Relaxed structures from a DFT study of interstitial F in a stack of orthorhombic Hf0.5Zr0.5O2 between TiN(111) electrodes with 5.6 more O per nm²

They can include metastable forms and reference structures, such as a clean host or a free molecule. Learned potentials proposed many of the starting structures, and made any amorphous part.

A periodic cell (Hf36N60O162Ti80Zr36), relaxed in r2SCAN:
374
Lattice="15.1531 0 0 0 10.5307 0 -0.4786 1.3889 25.1728" pbc="T T T"
Ti 1.709 2.513 0.013
Ti 4.659 2.586 0.006
Ti 7.687 2.562 -0.002
Ti 9.166 5.103 0.022
Ti 12.273 5.266 0.006
Ti 1.68 7.787 0.026
Ti 10.726 7.836 0.02
Ti 4.635 7.854 -0.002
Ti 3.152 10.384 0.034
Ti 9.168 10.362 0.03
Ti 3.184 5.138 0.057
N 13.757 0.856 1.04
N 12.232 3.476 0.994
N 1.653 0.788 1.117
N 4.667 0.813 1.103
N 7.683 0.797 1.12
N 10.709 0.797 1.08
N 0.164 3.453 1.063
N 6.182 3.451 1.105
N 1.635 6.047 1.108
N 10.725 6.037 1.068
N 4.675 6.092 1.125
N 7.683 6.059 1.109
N 13.762 6.108 1.108
N 0.117 8.72 1.062
N 6.191 8.714 1.096
N 12.253 8.74 1.081
N 3.171 3.413 1.154
N 9.181 3.401 1.16
N 3.16 8.683 1.154
N 9.205 8.664 1.153
Ti 12.267 1.72 2.241
Ti 13.765 4.332 2.235
Ti 0.109 1.684 2.26
Ti 3.143 1.679 2.298
Ti 6.176 1.688 2.299
Ti 9.21 1.673 2.287
Ti 1.646 4.314 2.276
Ti 4.681 4.308 2.299
Ti 7.679 4.298 2.328
Ti 10.716 4.301 2.269
Ti 9.2 6.947 2.296
Ti 0.106 6.954 2.288
Ti 3.173 6.959 2.306
Ti 6.185 6.957 2.308
Ti 12.262 6.979 2.293
Ti 1.646 9.583 2.274
Ti 4.676 9.583 2.292
Ti 10.716 9.591 2.278
Ti 13.751 9.613 2.256
Ti 7.695 9.569 2.354
N 1.631 2.563 3.525
N 10.732 2.569 3.518
N 13.764 2.581 3.495
N 0.11 5.2 3.506
N 3.15 5.191 3.536
N 9.205 5.192 3.548
N 12.242 5.211 3.513
N 1.622 7.825 3.517
N 10.734 7.83 3.545
N 13.763 7.846 3.518
N 0.116 10.473 3.509
N 3.163 10.467 3.536
N 12.248 10.484 3.502
N 4.674 2.549 3.551
N 7.697 2.566 3.564
N 6.183 5.185 3.556
N 4.661 7.815 3.556
N 7.695 7.826 3.577
N 6.191 10.448 3.554
N 9.203 10.45 3.553
Ti 10.724 0.811 4.745
Ti 0.117 3.464 4.741
Ti 0.128 8.733 4.747
Ti 3.113 8.71 4.744
Ti 9.281 8.652 4.739
Ti 1.622 0.81 4.769
Ti 4.717 0.771 4.809
Ti 13.76 0.824 4.754
Ti 7.697 0.867 4.758
Ti 3.156 3.434 4.781
Ti 6.166 3.436 4.81
Ti 9.221 3.455 4.795
Ti 12.264 3.452 4.756
Ti 4.671 6.024 4.789
Ti 1.613 6.074 4.784
Ti 7.699 6.088 4.808
Ti 10.706 6.07 4.792
Ti 13.762 6.071 4.772
Ti 6.113 8.66 4.752
Ti 12.26 8.732 4.777
N 12.257 1.713 5.929
N 1.625 4.333 5.922
N 10.727 4.354 5.939
N 0.128 6.94 5.95
N 1.645 9.614 5.912
N 13.768 9.608 5.942
N 6.165 1.64 6.024
N 0.124 1.679 5.958
N 3.157 1.708 5.955
N 9.244 1.704 5.969
N 4.637 4.294 5.954
N 7.705 4.266 6.043
N 13.756 4.336 5.952
N 6.124 6.854 6.001
N 3.135 6.968 5.966
N 9.204 6.979 6.022
N 12.25 6.994 5.974
N 4.672 9.59 5.98
N 10.722 9.602 5.959
Ti 1.646 2.609 7.031
Ti 10.781 2.632 7.021
Ti 13.78 2.597 7.043
Ti 3.123 5.185 7.035
Ti 12.2 5.219 7.034
Ti 1.618 7.9 7.041
Ti 4.62 7.909 7.021
Ti 13.824 7.867 7.048
Ti 3.129 10.487 7.028
Ti 12.219 10.494 7.014
Ti 7.673 2.421 7.121
Ti 4.65 2.604 7.09
Ti 6.137 5.041 7.125
Ti 0.132 5.172 7.062
Ti 9.245 5.243 7.1
Ti 10.747 7.866 7.093
Ti 0.152 10.421 7.061
Ti 9.3 10.519 7.1
Ti 7.568 7.609 7.195
Ti 6.307 10.356 7.167
N 7.893 9.387 7.76
O 10.752 0.904 8.243
O 1.61 0.879 8.294
O 3.11 3.475 8.278
O 12.304 3.493 8.332
O 1.607 6.131 8.303
O 10.782 6.111 8.304
O 3.107 8.781 8.271
O 12.44 8.823 8.267
O 7.585 5.866 8.45
O 4.573 0.638 8.505
O 13.979 0.805 8.512
O 9.371 3.319 8.511
O -0.015 3.432 8.51
O 6.308 3.356 8.512
O 13.983 6.076 8.536
O 5.855 8.206 8.479
O 0.021 8.703 8.524
O 4.532 5.723 8.615
O 7.471 1.041 8.658
O 9.888 8.548 8.853
Hf 0.485 1.772 9.778
Hf 13.469 4.422 9.788
Hf 0.494 7.032 9.794
Hf 8.187 9.534 9.837
Hf 13.478 9.682 9.792
Hf 5.889 1.572 9.886
Hf 8.021 4.191 9.869
Hf 5.761 6.817 9.942
Hf 10.635 1.979 9.992
Hf 3.309 4.561 10.019
Hf 3.339 9.825 10.02
Hf 10.616 7.164 10.091
O 12.101 11.08 10.615
O 1.837 3.15 10.661
O 9.253 5.701 10.739
O 12.129 5.76 10.663
O 7.322 7.82 10.719
O 1.875 8.423 10.661
O 1.935 0.603 10.835
O 4.587 3.137 10.787
O 12.061 8.509 10.846
O 9.351 11.089 10.761
O 12.03 3.251 10.862
O 6.684 5.23 10.931
O 1.918 5.878 10.862
O 4.616 8.389 10.867
O 6.72 10.454 10.898
O 7.156 2.655 11.02
O 14.516 3.188 11.128
O 14.54 8.444 11.148
O 14.599 11.081 11.138
O 9.48 3.273 11.242
O 14.598 5.823 11.162
O 4.456 0.653 11.258
O 4.414 5.908 11.327
O 9.448 8.651 11.361
Zr 13.063 1.904 12.146
Zr 3.078 2.098 12.096
Zr 10.862 4.667 12.119
Zr 3.075 7.366 12.133
Zr 10.886 10.003 12.072
Zr 0.913 4.533 12.178
Zr 13.084 7.183 12.174
Zr 0.927 9.808 12.166
O 10.642 6.763 12.307
Zr 8.426 7.021 12.343
Zr 8.448 1.691 12.42
Zr 5.514 4.293 12.412
Zr 5.469 9.647 12.444
O 6.894 8.363 13.35
O 11.845 3.18 13.41
O 12.424 5.625 13.38
O 7.118 5.739 13.432
O 2.141 5.833 13.442
O 11.911 8.517 13.42
O 7.03 11.006 13.438
O 12.323 10.968 13.42
O 2.12 11.099 13.442
O 1.659 3.046 13.451
O 6.887 3.105 13.507
O 1.645 8.321 13.458
O 4.328 2.636 13.696
O 4.328 7.923 13.736
O 9.631 10.521 13.688
O 9.734 5.129 13.844
O 14.211 2.432 13.884
O -0.175 5.05 13.942
O 14.214 7.686 13.894
O -0.223 10.34 13.888
O 9.218 2.544 14.093
O 4.742 5.206 14.089
O 9.164 7.805 14.136
O 4.701 10.504 14.135
Hf 10.925 1.585 14.613
Hf 10.919 6.856 14.557
Hf 0.726 1.55 14.708
Hf 3.046 4.222 14.652
Hf 8.124 4.239 14.745
Hf 13.267 4.177 14.672
Hf 0.737 6.811 14.714
Hf 5.862 6.86 14.704
Hf 3.025 9.489 14.676
Hf 8.101 9.503 14.694
Hf 13.26 9.475 14.688
Hf 5.84 1.629 14.753
O 11.866 2.955 15.903
O 12.208 5.603 15.852
O 11.847 8.225 15.897
O 12.204 10.851 15.921
O 1.759 2.942 15.963
O 6.798 2.991 16.031
O 2.114 5.576 15.97
O 7.147 5.625 15.98
O 1.762 8.204 15.974
O 6.79 8.268 15.953
O 2.094 10.845 15.985
O 7.15 10.893 15.97
O 9.843 1.07 16.386
O 4.132 3.693 16.403
O 9.846 6.348 16.364
O 14.254 8.946 16.442
O 4.116 8.974 16.431
O -0.29 1.027 16.456
O 4.797 1.121 16.529
O 9.153 3.725 16.495
O 14.236 3.675 16.462
O -0.272 6.301 16.46
O 4.801 6.383 16.482
O 9.139 9.027 16.469
Zr 13.202 1.92 17.214
Zr 10.846 4.592 17.153
Zr 8.222 7.21 17.226
Zr 13.207 7.206 17.172
Zr 10.821 9.839 17.208
Zr 8.211 1.938 17.253
Zr 3.118 1.951 17.285
Zr 0.74 4.56 17.257
Zr 5.76 4.583 17.271
Zr 3.14 7.209 17.272
Zr 0.733 9.829 17.293
Zr 5.761 9.85 17.252
O 12.206 5.848 18.412
O 11.83 3.211 18.457
O 7.149 5.899 18.526
O 11.853 8.476 18.46
O 7.147 11.147 18.528
O 12.192 11.115 18.519
O 1.761 3.254 18.573
O 6.811 3.269 18.591
O 2.091 5.879 18.56
O 1.779 8.52 18.581
O 6.798 8.524 18.564
O 2.079 11.158 18.582
O 14.252 2.525 18.938
O 9.802 5.187 18.881
O 14.253 7.835 18.926
O 9.194 2.539 18.996
O 4.15 2.586 19.025
O -0.304 5.185 18.976
O 4.721 5.203 18.99
O 4.163 7.844 19.018
O 9.212 7.827 18.952
O -0.301 10.442 19.029
O 9.798 10.444 18.958
O 4.733 10.466 18.998
Hf 13.162 4.268 19.687
Hf 10.895 6.9 19.706
Hf 0.703 1.666 19.817
Hf 5.821 1.666 19.768
Hf 10.852 1.653 19.761
Hf 3.09 4.295 19.835
Hf 8.217 4.306 19.786
Hf 0.7 6.922 19.761
Hf 5.826 6.927 19.774
Hf 3.132 9.548 19.834
Hf 8.174 9.537 19.79
Hf 13.168 9.517 19.75
O 12.176 5.602 20.924
O 11.837 2.979 21.029
O 11.814 8.25 21.022
O 7.108 5.578 21.076
O 7.115 10.854 21.071
O 12.197 10.924 21.123
O 1.697 2.98 21.163
O 6.759 2.982 21.19
O 2.072 5.625 21.158
O 6.801 8.216 21.195
O 1.681 8.251 21.173
O 2.121 10.874 21.168
O 14.206 3.638 21.337
O 9.708 6.252 21.273
O 9.222 3.625 21.444
O -0.348 6.346 21.402
O 4.731 6.287 21.411
O 14.157 8.965 21.419
O 9.738 11.522 21.394
O 4.753 11.561 21.423
O 4.117 3.648 21.541
O 4.129 8.881 21.547
O 9.213 8.883 21.466
O -0.314 11.546 21.518
Zr 8.199 1.929 22.234
Zr 10.814 9.814 22.218
Zr 3.149 1.926 22.261
Zr 13.266 2.061 22.327
Zr 0.46 4.695 22.35
Zr 10.843 4.678 22.276
Zr 3.13 7.113 22.303
Zr 8.227 7.089 22.282
Zr 0.6 9.795 22.255
Zr 5.692 4.676 22.378
Zr 5.691 9.923 22.381
Zr 13.259 7.242 22.496
O 11.701 6.252 23.304
O 14.05 5.473 23.595
O 11.818 3.202 23.719
O 11.818 8.762 23.727
O -0.318 3.012 23.811
O 9.537 5.333 23.771
O 7 5.826 23.754
O -0.285 8.396 23.807
O 7.159 11.018 23.767
O 5.697 3.197 23.902
O 1.434 5.707 23.897
O 4.201 5.72 23.855
O 5.698 8.482 23.921
O 1.199 10.911 23.92
O 4.2 10.967 23.855
O 13.284 11.157 23.872
O 8.633 2.866 23.992
O 2.707 2.978 23.966
O 8.695 8.204 23.977
O 2.69 8.281 23.954
O 10.198 10.899 23.95
Ti 13.358 4.013 25.064
Ti -0.379 6.626 25.095
Ti 13.282 9.235 25.098
Ti -0.321 11.897 25.133
Ti 5.703 11.865 25.149
Ti 11.753 11.87 25.142
Ti 10.153 3.933 25.158
Ti 5.669 6.607 25.162
Ti 7.24 9.222 25.167
